Relaxed crystal structures

InTa3O9 (P21/m), relaxed in HSE06:
{"group": "P2_1/m", "cell": {"a": 5.139, "b": 7.401, "c": 8.44, "beta": 91.11}, "sites": [["In", "2e", 0.0359, 0.25, 0.4673], ["Ta", "2a", 0, 0, 0], ["Ta", "4f", 0.4795, 0.0038, 0.6973], ["O", "2e", 0.1042, 0.25, 0.9799], ["O", "2e", 0.3389, 0.25, 0.6551], ["O", "2e", 0.3798, 0.25, 0.3253], ["O", "4f", 0.1703, 0.5657, 0.7959], ["O", "4f", 0.2543, 0.5518, 0.4794], ["O", "4f", 0.3157, 0.5563, 0.1294]]}

GaV3O9 (C2/c), relaxed in HSE06:
{"group": "C2/c", "cell": {"a": 14.05, "b": 6.937, "c": 10.026, "beta": 125.98}, "sites": [["Ga", "4c", 0.25, 0.25, 0], ["V", "4e", 0, 0.4776, 0.25], ["V", "8f", 0.1215, 0.1025, 0.1792], ["O", "4a", 0, 0, 0], ["O", "8f", 0.07, 0.3278, 0.1921], ["O", "8f", 0.1018, 0.3874, 0.9031], ["O", "8f", 0.1652, 0.0333, 0.8398], ["O", "8f", 0.2277, 0.1298, 0.1571]]}

InTa3O9 (C2/c), relaxed in HSE06:
{"group": "C2/c", "cell": {"a": 15.244, "b": 7.483, "c": 10.86, "beta": 126.17}, "sites": [["In", "4c", 0.25, 0.25, 0], ["Ta", "4e", 0, 0.4832, 0.25], ["Ta", "8f", 0.1222, 0.106, 0.1781], ["O", "4a", 0, 0, 0], ["O", "8f", 0.0736, 0.3298, 0.2004], ["O", "8f", 0.0974, 0.3784, 0.9088], ["O", "8f", 0.1659, 0.0309, 0.8401], ["O", "8f", 0.2325, 0.1278, 0.162]]}

GaV3O9 (P21/m), relaxed in HSE06:
{"group": "P2_1/m", "cell": {"a": 4.751, "b": 6.929, "c": 8.069, "beta": 88.12}, "sites": [["Ga", "2e", 0.0461, 0.25, 0.4992], ["V", "2a", 0, 0, 0], ["V", "4f", 0.5056, 0.005, 0.6967], ["O", "2e", 0.1067, 0.25, 0.9854], ["O", "2e", 0.3259, 0.25, 0.6656], ["O", "2e", 0.3412, 0.25, 0.3312], ["O", "4f", 0.2122, 0.5659, 0.8182], ["O", "4f", 0.25, 0.5623, 0.4871], ["O", "4f", 0.291, 0.5613, 0.1504]]}

GaTa3O9 (Pmma), relaxed in HSE06:
{"group": "Pmma", "cell": {"a": 7.319, "b": 8.751, "c": 4.917}, "sites": [["Ga", "2e", 0.25, 0, 0.0349], ["Ta", "2b", 0, 0.5, 0], ["Ta", "4h", 0, 0.1895, 0.5], ["O", "2f", 0.25, 0.5, 0.1308], ["O", "4i", 0.0698, 0, 0.7542], ["O", "4k", 0.25, 0.1541, 0.3168], ["O", "8l", 0.0694, 0.331, 0.7522]]}

ScV3O9 (P21/m), no spin, relaxed in HSE06:
{"group": "P2_1/m", "cell": {"a": 4.875, "b": 6.916, "c": 7.718, "beta": 91.61}, "sites": [["Sc", "2e", 0.0394, 0.25, 0.4327], ["V", "2a", 0, 0, 0], ["V", "4f", 0.4852, 0.012, 0.6998], ["O", "2e", 0.0977, 0.25, 0.9795], ["O", "2e", 0.3275, 0.25, 0.6547], ["O", "2e", 0.4213, 0.25, 0.3082], ["O", "4f", 0.1475, 0.5629, 0.79], ["O", "4f", 0.2512, 0.5474, 0.4583], ["O", "4f", 0.3359, 0.559, 0.1221]]}

InV3O9 (P21/m), relaxed in HSE06:
{"group": "P2_1/m", "cell": {"a": 4.956, "b": 6.972, "c": 7.741, "beta": 91.2}, "sites": [["In", "2e", 0.0305, 0.25, 0.4355], ["V", "2a", 0, 0, 0], ["V", "4f", 0.4869, 0.0119, 0.7019], ["O", "2e", 0.0915, 0.25, 0.981], ["O", "2e", 0.3399, 0.25, 0.6607], ["O", "2e", 0.4239, 0.25, 0.3096], ["O", "4f", 0.1562, 0.5599, 0.7931], ["O", "4f", 0.2564, 0.545, 0.4621], ["O", "4f", 0.3288, 0.5556, 0.1237]]}

GaTa3O9 (C2/c), relaxed in HSE06:
{"group": "C2/c", "cell": {"a": 14.543, "b": 7.222, "c": 10.148, "beta": 125.9}, "sites": [["Ga", "4c", 0.25, 0.25, 0], ["Ta", "4e", 0, 0.5094, 0.25], ["Ta", "8f", 0.1306, 0.1152, 0.1808], ["O", "4a", 0, 0, 0], ["O", "8f", 0.0797, 0.3452, 0.2075], ["O", "8f", 0.0979, 0.3457, 0.9232], ["O", "8f", 0.1765, 0.0248, 0.8544], ["O", "8f", 0.2513, 0.1316, 0.1716]]}

InV3O9 (C2/c), relaxed in HSE06:
{"group": "C2/c", "cell": {"a": 14.596, "b": 7.189, "c": 10.44, "beta": 126.21}, "sites": [["In", "4c", 0.25, 0.25, 0], ["V", "4e", 0, 0.4611, 0.25], ["V", "8f", 0.1148, 0.1014, 0.175], ["O", "4a", 0, 0, 0], ["O", "8f", 0.0652, 0.3175, 0.1897], ["O", "8f", 0.0983, 0.4088, 0.8972], ["O", "8f", 0.1557, 0.0306, 0.8283], ["O", "8f", 0.2193, 0.1307, 0.1594]]}
